Relaxed structures from a DFT study of SiCl4 adsorbed on bare MgO(100)

They can include metastable forms and reference structures, such as a clean host or a free molecule. Learned potentials proposed many of the starting structures, and made any amorphous part.

The free adsorbate (4 Cl and 1 Si atoms), relaxed in r2SCAN+rVV10:
5
pbc="F F F"
Si 0 0 0
Cl -1.475 1.477 0.001
Cl -1.477 -1.477 -0.001
Cl 1.475 -1.476 0.002
Cl 1.477 1.476 -0.002
